Relaxed structures from a DFT study of CH4 adsorbed on Mo(110) precovered with 5.3 CH3 per nm²

They can include metastable forms and reference structures, such as a clean host or a free molecule. Learned potentials proposed many of the starting structures, and made any amorphous part.

A slab (C7H22Mo64), relaxed in rev-vdW-DF2 with the first 32 atoms held:
93
Lattice="10.9074 0 0 -3.6358 10.2836 0 0 0 25" pbc="T T F"
Mo 0 0 6
Mo 2.727 0 6
Mo 5.454 0 6
Mo 8.181 0 6
Mo -0.909 2.571 6
Mo 1.818 2.571 6
Mo 4.545 2.571 6
Mo 7.272 2.571 6
Mo -1.818 5.142 6
Mo 0.909 5.142 6
Mo 3.636 5.142 6
Mo 6.363 5.142 6
Mo -2.727 7.713 6
Mo 0 7.713 6
Mo 2.727 7.713 6
Mo 5.454 7.713 6
Mo 0.909 1.285 8.226
Mo 3.636 1.285 8.226
Mo 6.363 1.285 8.226
Mo 9.089 1.285 8.226
Mo 0 3.856 8.226
Mo 2.727 3.856 8.226
Mo 5.454 3.856 8.226
Mo 8.181 3.856 8.226
Mo -0.909 6.427 8.226
Mo 1.818 6.427 8.226
Mo 4.545 6.427 8.226
Mo 7.272 6.427 8.226
Mo -1.818 8.998 8.226
Mo 0.909 8.998 8.226
Mo 3.636 8.998 8.226
Mo 6.363 8.998 8.226
Mo 1.81 2.542 10.446
Mo 7.263 2.543 10.446
Mo 0.005 0.004 10.459
Mo 5.459 0.004 10.459
Mo 4.536 2.572 10.463
Mo 9.99 2.572 10.463
Mo -1.808 5.139 10.463
Mo 3.646 5.139 10.463
Mo 0.911 5.159 10.458
Mo 6.365 5.158 10.459
Mo -2.712 7.715 10.491
Mo 0.009 7.715 10.466
Mo 2.742 7.715 10.491
Mo 5.462 7.714 10.468
Mo -0.907 10.271 10.464
Mo 4.547 10.271 10.465
Mo 0.962 1.261 12.63
Mo 6.416 1.26 12.63
Mo 3.636 1.365 12.619
Mo 9.09 1.365 12.62
Mo 0.017 3.812 12.611
Mo 5.47 3.813 12.614
Mo 2.721 3.899 12.61
Mo 8.173 3.899 12.611
Mo 1.812 6.4 12.622
Mo 7.269 6.402 12.624
Mo 0.923 8.935 12.627
Mo 6.376 8.935 12.629
Mo -1.863 9.027 12.632
Mo 3.591 9.026 12.633
Mo -0.872 6.387 12.704
Mo 4.581 6.387 12.706
C -0.252 2.132 14.359
C 5.197 2.121 14.356
C 2.896 5.45 14.4
C 8.375 5.456 14.395
C -0.566 8.31 14.385
C 4.886 8.301 14.385
H 4.203 1.737 14.731
H 9.662 1.75 14.735
H -0.196 3.194 14.738
H 5.247 3.183 14.734
H 2.73 4.382 14.737
H 8.198 4.392 14.739
H 0.377 8.836 14.728
H 5.83 8.823 14.731
H 0.517 1.575 14.946
H 5.966 1.568 14.948
H -1.549 5.715 14.85
H 3.864 5.725 14.871
H 2.104 6.037 14.928
H 7.605 6.059 14.934
H -0.529 7.341 14.922
H 4.924 7.327 14.914
H -1.401 8.897 14.857
H 4.052 8.883 14.862
H 5.885 4.947 16.187
C 5.56 5.069 17.229
H 4.59 4.578 17.369
H 5.467 6.138 17.459
H 6.302 4.615 17.896

A slab (C7H22Mo64), relaxed in rev-vdW-DF2 with the first 32 atoms held:
93
Lattice="10.9074 0 0 -3.6358 10.2836 0 0 0 25" pbc="T T F"
Mo 0 0 6
Mo 2.727 0 6
Mo 5.454 0 6
Mo 8.181 0 6
Mo -0.909 2.571 6
Mo 1.818 2.571 6
Mo 4.545 2.571 6
Mo 7.272 2.571 6
Mo -1.818 5.142 6
Mo 0.909 5.142 6
Mo 3.636 5.142 6
Mo 6.363 5.142 6
Mo -2.727 7.713 6
Mo 0 7.713 6
Mo 2.727 7.713 6
Mo 5.454 7.713 6
Mo 0.909 1.285 8.226
Mo 3.636 1.285 8.226
Mo 6.363 1.285 8.226
Mo 9.089 1.285 8.226
Mo 0 3.856 8.226
Mo 2.727 3.856 8.226
Mo 5.454 3.856 8.226
Mo 8.181 3.856 8.226
Mo -0.909 6.427 8.226
Mo 1.818 6.427 8.226
Mo 4.545 6.427 8.226
Mo 7.272 6.427 8.226
Mo -1.818 8.998 8.226
Mo 0.909 8.998 8.226
Mo 3.636 8.998 8.226
Mo 6.363 8.998 8.226
Mo 1.81 2.542 10.446
Mo 7.263 2.543 10.446
Mo 0.005 0.004 10.459
Mo 5.459 0.004 10.459
Mo 4.536 2.572 10.463
Mo 9.99 2.572 10.463
Mo -1.808 5.139 10.463
Mo 3.646 5.139 10.463
Mo 0.911 5.159 10.458
Mo 6.365 5.159 10.459
Mo -2.712 7.715 10.491
Mo 0.009 7.715 10.466
Mo 2.742 7.715 10.491
Mo 5.462 7.715 10.468
Mo -0.907 10.271 10.464
Mo 4.547 10.271 10.465
Mo 0.962 1.261 12.63
Mo 6.416 1.261 12.63
Mo 3.636 1.366 12.619
Mo 9.09 1.366 12.62
Mo 0.017 3.812 12.611
Mo 5.47 3.813 12.614
Mo 2.721 3.899 12.61
Mo 8.173 3.899 12.61
Mo 1.813 6.4 12.623
Mo 7.269 6.402 12.624
Mo 0.923 8.935 12.627
Mo 6.377 8.935 12.629
Mo -1.863 9.027 12.632
Mo 3.591 9.026 12.633
Mo -0.872 6.387 12.704
Mo 4.581 6.387 12.705
C -0.252 2.132 14.359
C 5.197 2.123 14.357
C 2.897 5.45 14.4
C 8.374 5.455 14.395
C -0.566 8.31 14.385
C 4.886 8.302 14.385
H 4.203 1.739 14.732
H 9.662 1.75 14.735
H -0.196 3.194 14.738
H 5.247 3.185 14.735
H 2.731 4.382 14.737
H 8.197 4.391 14.739
H 0.377 8.835 14.728
H 5.83 8.824 14.73
H 0.518 1.575 14.946
H 5.966 1.569 14.949
H -1.551 5.716 14.852
H 3.866 5.725 14.87
H 2.106 6.037 14.93
H 7.602 6.058 14.934
H -0.529 7.341 14.922
H 4.924 7.327 14.913
H -1.401 8.896 14.857
H 4.052 8.884 14.862
H 5.879 4.943 16.224
C 5.57 5.19 17.248
H 4.569 4.784 17.436
H 5.552 6.281 17.37
H 6.283 4.755 17.958

A slab (C7H22Mo64), relaxed in rev-vdW-DF2 with the first 32 atoms held:
93
Lattice="10.9074 0 0 -3.6358 10.2836 0 0 0 25" pbc="T T F"
Mo 0 0 6
Mo 2.727 0 6
Mo 5.454 0 6
Mo 8.181 0 6
Mo -0.909 2.571 6
Mo 1.818 2.571 6
Mo 4.545 2.571 6
Mo 7.272 2.571 6
Mo -1.818 5.142 6
Mo 0.909 5.142 6
Mo 3.636 5.142 6
Mo 6.363 5.142 6
Mo -2.727 7.713 6
Mo 0 7.713 6
Mo 2.727 7.713 6
Mo 5.454 7.713 6
Mo 0.909 1.285 8.226
Mo 3.636 1.285 8.226
Mo 6.363 1.285 8.226
Mo 9.089 1.285 8.226
Mo 0 3.856 8.226
Mo 2.727 3.856 8.226
Mo 5.454 3.856 8.226
Mo 8.181 3.856 8.226
Mo -0.909 6.427 8.226
Mo 1.818 6.427 8.226
Mo 4.545 6.427 8.226
Mo 7.272 6.427 8.226
Mo -1.818 8.998 8.226
Mo 0.909 8.998 8.226
Mo 3.636 8.998 8.226
Mo 6.363 8.998 8.226
Mo 4.536 2.543 10.447
Mo 9.99 2.543 10.445
Mo 2.732 0.004 10.459
Mo 8.185 0.004 10.459
Mo 1.809 2.572 10.463
Mo 7.263 2.572 10.463
Mo 0.919 5.139 10.463
Mo 6.373 5.139 10.463
Mo -1.816 5.159 10.459
Mo 3.638 5.158 10.459
Mo -2.718 7.715 10.467
Mo 0.015 7.715 10.492
Mo 2.735 7.715 10.468
Mo 5.468 7.715 10.491
Mo 1.82 10.271 10.465
Mo 7.274 10.27 10.463
Mo 3.689 1.26 12.63
Mo 9.145 1.262 12.628
Mo 0.909 1.366 12.618
Mo 6.364 1.365 12.62
Mo 2.744 3.812 12.613
Mo 8.197 3.813 12.613
Mo -0.006 3.899 12.609
Mo 5.448 3.898 12.609
Mo -0.913 6.4 12.624
Mo 4.541 6.401 12.623
Mo -1.803 8.935 12.628
Mo 3.65 8.936 12.628
Mo 0.865 9.027 12.634
Mo 6.318 9.027 12.632
Mo 1.855 6.388 12.706
Mo 7.308 6.387 12.706
C 2.464 2.126 14.355
C 7.934 2.129 14.357
C 0.174 5.446 14.403
C 5.633 5.453 14.397
C 2.16 8.305 14.385
C 7.614 8.307 14.384
H 1.466 1.747 14.726
H 6.942 1.74 14.73
H 2.525 3.184 14.742
H 7.982 3.19 14.74
H 0.004 4.378 14.737
H 5.464 4.386 14.73
H -2.35 8.831 14.729
H 3.104 8.827 14.73
H 3.226 1.559 14.942
H 8.705 1.573 14.943
H 1.147 5.715 14.87
H 6.607 5.72 14.865
H -0.613 6.035 14.937
H 4.847 6.041 14.933
H 2.197 7.331 14.915
H 7.652 7.335 14.917
H 1.326 8.888 14.862
H 6.78 8.891 14.859
H 5.141 2.246 16.289
H 4.322 3.613 17.106
C 5.119 2.865 17.196
H 6.085 3.371 17.314
H 4.929 2.229 18.068

A slab (C7H22Mo64), relaxed in rev-vdW-DF2 with the first 32 atoms held:
93
Lattice="10.9074 0 0 -3.6358 10.2836 0 0 0 25" pbc="T T F"
Mo 0 0 6
Mo 2.727 0 6
Mo 5.454 0 6
Mo 8.181 0 6
Mo -0.909 2.571 6
Mo 1.818 2.571 6
Mo 4.545 2.571 6
Mo 7.272 2.571 6
Mo -1.818 5.142 6
Mo 0.909 5.142 6
Mo 3.636 5.142 6
Mo 6.363 5.142 6
Mo -2.727 7.713 6
Mo 0 7.713 6
Mo 2.727 7.713 6
Mo 5.454 7.713 6
Mo 0.909 1.285 8.226
Mo 3.636 1.285 8.226
Mo 6.363 1.285 8.226
Mo 9.089 1.285 8.226
Mo 0 3.856 8.226
Mo 2.727 3.856 8.226
Mo 5.454 3.856 8.226
Mo 8.181 3.856 8.226
Mo -0.909 6.427 8.226
Mo 1.818 6.427 8.226
Mo 4.545 6.427 8.226
Mo 7.272 6.427 8.226
Mo -1.818 8.998 8.226
Mo 0.909 8.998 8.226
Mo 3.636 8.998 8.226
Mo 6.363 8.998 8.226
Mo 1.81 2.543 10.446
Mo 7.263 2.542 10.446
Mo 0.005 0.004 10.459
Mo 5.458 0.004 10.46
Mo 4.536 2.572 10.463
Mo 9.99 2.572 10.463
Mo -1.808 5.139 10.463
Mo 3.646 5.139 10.463
Mo 0.911 5.158 10.459
Mo 6.365 5.159 10.458
Mo -2.712 7.715 10.491
Mo 0.009 7.715 10.468
Mo 2.742 7.715 10.491
Mo 5.462 7.715 10.467
Mo -0.907 10.271 10.465
Mo 4.547 10.271 10.464
Mo 0.962 1.261 12.63
Mo 6.416 1.261 12.63
Mo 3.636 1.365 12.621
Mo 9.089 1.365 12.619
Mo 0.016 3.813 12.613
Mo 5.47 3.812 12.611
Mo 2.719 3.899 12.61
Mo 8.175 3.898 12.609
Mo 1.814 6.401 12.624
Mo 7.266 6.4 12.622
Mo 0.923 8.935 12.629
Mo 6.377 8.935 12.627
Mo -1.863 9.026 12.633
Mo 3.591 9.027 12.632
Mo -0.873 6.387 12.705
Mo 4.581 6.387 12.705
C -0.256 2.124 14.357
C 5.202 2.131 14.359
C 8.353 5.45 14.399
C 2.915 5.453 14.398
C -0.567 8.302 14.385
C 4.887 8.308 14.385
H 4.208 1.749 14.736
H 9.656 1.741 14.731
H -0.206 3.186 14.734
H 5.258 3.193 14.738
H 2.739 4.388 14.739
H 8.187 4.381 14.735
H 0.376 8.825 14.73
H 5.83 8.832 14.728
H 0.512 1.57 14.948
H 5.971 1.574 14.945
H -1.584 5.722 14.867
H 3.894 5.715 14.858
H 7.564 6.037 14.932
H 2.139 6.054 14.933
H -0.529 7.328 14.914
H 4.924 7.337 14.919
H -1.402 8.883 14.862
H 4.053 8.893 14.858
H 0.486 4.894 16.329
H -0.97 4.531 17.307
C -0.026 5.088 17.28
H -0.231 6.162 17.372
H 0.615 4.767 18.11

A slab (C7H22Mo64), relaxed in rev-vdW-DF2 with the first 32 atoms held:
93
Lattice="10.9074 0 0 -3.6358 10.2836 0 0 0 25" pbc="T T F"
Mo 0 0 6
Mo 2.727 0 6
Mo 5.454 0 6
Mo 8.181 0 6
Mo -0.909 2.571 6
Mo 1.818 2.571 6
Mo 4.545 2.571 6
Mo 7.272 2.571 6
Mo -1.818 5.142 6
Mo 0.909 5.142 6
Mo 3.636 5.142 6
Mo 6.363 5.142 6
Mo -2.727 7.713 6
Mo 0 7.713 6
Mo 2.727 7.713 6
Mo 5.454 7.713 6
Mo 0.909 1.285 8.226
Mo 3.636 1.285 8.226
Mo 6.363 1.285 8.226
Mo 9.089 1.285 8.226
Mo 0 3.856 8.226
Mo 2.727 3.856 8.226
Mo 5.454 3.856 8.226
Mo 8.181 3.856 8.226
Mo -0.909 6.427 8.226
Mo 1.818 6.427 8.226
Mo 4.545 6.427 8.226
Mo 7.272 6.427 8.226
Mo -1.818 8.998 8.226
Mo 0.909 8.998 8.226
Mo 3.636 8.998 8.226
Mo 6.363 8.998 8.226
Mo 1.81 2.543 10.446
Mo 7.263 2.543 10.446
Mo 0.005 0.004 10.459
Mo 5.458 0.004 10.459
Mo 4.536 2.572 10.462
Mo 9.99 2.572 10.463
Mo -1.808 5.139 10.463
Mo 3.646 5.139 10.462
Mo 0.911 5.159 10.458
Mo 6.364 5.159 10.459
Mo -2.713 7.715 10.492
Mo 0.008 7.715 10.468
Mo 2.741 7.715 10.492
Mo 5.462 7.715 10.468
Mo -0.907 10.27 10.464
Mo 4.547 10.271 10.464
Mo 0.963 1.262 12.629
Mo 6.416 1.261 12.629
Mo 3.636 1.366 12.62
Mo 9.09 1.366 12.619
Mo 0.015 3.814 12.611
Mo 5.469 3.813 12.612
Mo 2.721 3.899 12.608
Mo 8.174 3.898 12.61
Mo 1.814 6.4 12.624
Mo 7.269 6.399 12.624
Mo 0.923 8.936 12.629
Mo 6.377 8.935 12.628
Mo -1.863 9.027 12.633
Mo 3.59 9.027 12.633
Mo -0.873 6.388 12.706
Mo 4.581 6.388 12.706
C -0.249 2.134 14.356
C 5.196 2.131 14.355
C 2.899 5.446 14.403
C 8.354 5.446 14.404
C -0.568 8.305 14.385
C 4.886 8.298 14.381
H 4.201 1.749 14.731
H 9.664 1.752 14.729
H -0.196 3.196 14.736
H 5.254 3.192 14.738
H 2.728 4.377 14.735
H 8.184 4.377 14.735
H 0.376 8.826 14.73
H 5.829 8.822 14.728
H 0.519 1.577 14.945
H 5.963 1.571 14.94
H -1.58 5.714 14.871
H 3.872 5.713 14.872
H 2.112 6.034 14.935
H 7.567 6.033 14.939
H -0.531 7.33 14.914
H 4.924 7.325 14.913
H -1.401 8.888 14.862
H 4.051 8.881 14.857
H 7.888 1.932 16.657
H 8.858 0.436 16.824
H 7.072 0.359 16.912
C 7.955 0.96 17.161
H 8.002 1.112 18.246
